Relaxed surfaces of Hg3TeSe2 (Cc)

Miller indices refer to the conventional cell with roughly a = 7.8 Å, b = 13.6 Å, c = 7.8 Å, beta = 109.3°. A slab's termination, or an adsorbate's site, needn't be the most stable one. Unless it was free, the lattice is the bulk crystal's, which may come from another functional.

A (112) slab (24 Hg, 16 Se and 8 Te atoms), relaxed in r2SCAN+rVV10 with the first 20 atoms held:
48
Lattice="7.6815 0 0 1.262 17.1156 0 0 0 25.1391" pbc="T T F"
Te 3.452 12.471 10.433
Hg 4.873 10.052 10.665
Te 0.936 2.891 10.911
Hg 2.279 0.428 11.022
Hg 0.962 8.074 11.403
Se 7.391 10.442 11.38
Se 4.784 0.888 11.818
Hg 7.323 15.644 11.864
Se 3.469 8.456 12.281
Hg 4.654 6.068 12.385
Se 2.134 16.055 12.754
Hg 3.351 13.714 12.95
Te 7.3 6.447 13.246
Hg 1.039 4.027 13.477
Te 6.046 13.983 13.723
Hg 7.389 11.52 13.835
Hg 4.809 2.049 14.215
Se 3.557 4.417 14.192
Se 2.212 11.979 14.631
Hg 3.489 9.62 14.676
Te 5.872 1.283 7.237
Se 8.139 10.783 7.174
Hg 2.456 9.466 7.762
Te 5.096 9.138 7.95
Hg 1.487 16.92 8.043
Se 3.943 16.695 8.52
Se 0.937 7.068 8.925
Hg 5.932 6.765 8.966
Hg 8.337 12.131 9.328
Hg 4.988 14.457 9.357
Se 7.587 14.653 9.425
Hg 2.235 5.033 9.71
Hg 6.015 2.126 9.782
Se 4.811 4.729 10.078
Se 7.448 2.199 14.982
Hg 2.562 16.799 15.284
Se 6.115 9.768 15.446
Hg 7.689 7.379 15.852
Hg 3.857 6.128 16.135
Hg 6.317 15.447 16.115
Te 3.614 0.706 16.355
Hg 6.807 4 16.505
Hg 2.575 13.652 16.642
Te 2.365 8.268 16.914
Hg 5.558 11.695 16.876
Se 8.726 15.64 17.15
Se 6.079 6.044 17.633
Se 4.829 13.731 17.985

A (110) slab (12 Hg, 8 Se and 4 Te atoms), relaxed in r2SCAN+rVV10 with the first 9 atoms held:
24
Lattice="7.6771 0 0 -1.2765 7.5747 0 0 0 26.1022" pbc="T T F"
Hg 1.269 0.676 11.241
Te 1.313 5.79 11.535
Hg 3.96 6.338 12.297
Te 5.151 3.806 12.614
Hg 0.121 4.148 13.488
Se 1.321 1.797 13.677
Hg 3.831 2.222 14.519
Se 3.857 7.477 14.71
Hg -0.017 0.301 15.452
Se 2.591 5.916 7.16
Se 6.348 3.919 7.942
Hg 3.155 0.451 8.183
Hg 4.876 5.954 8.56
Hg 0.92 4.707 9.003
Se 2.551 2.39 9.555
Hg 5.346 2.771 10.086
Se 6.423 0.242 10.349
Se 0.136 5.591 15.719
Se 3.863 3.712 16.69
Hg 2.544 6.108 16.845
Hg 6.488 3.648 16.942
Te -0.037 1.455 18.043
Hg 2.694 1.666 18.08
Te 3.139 7.43 19.098
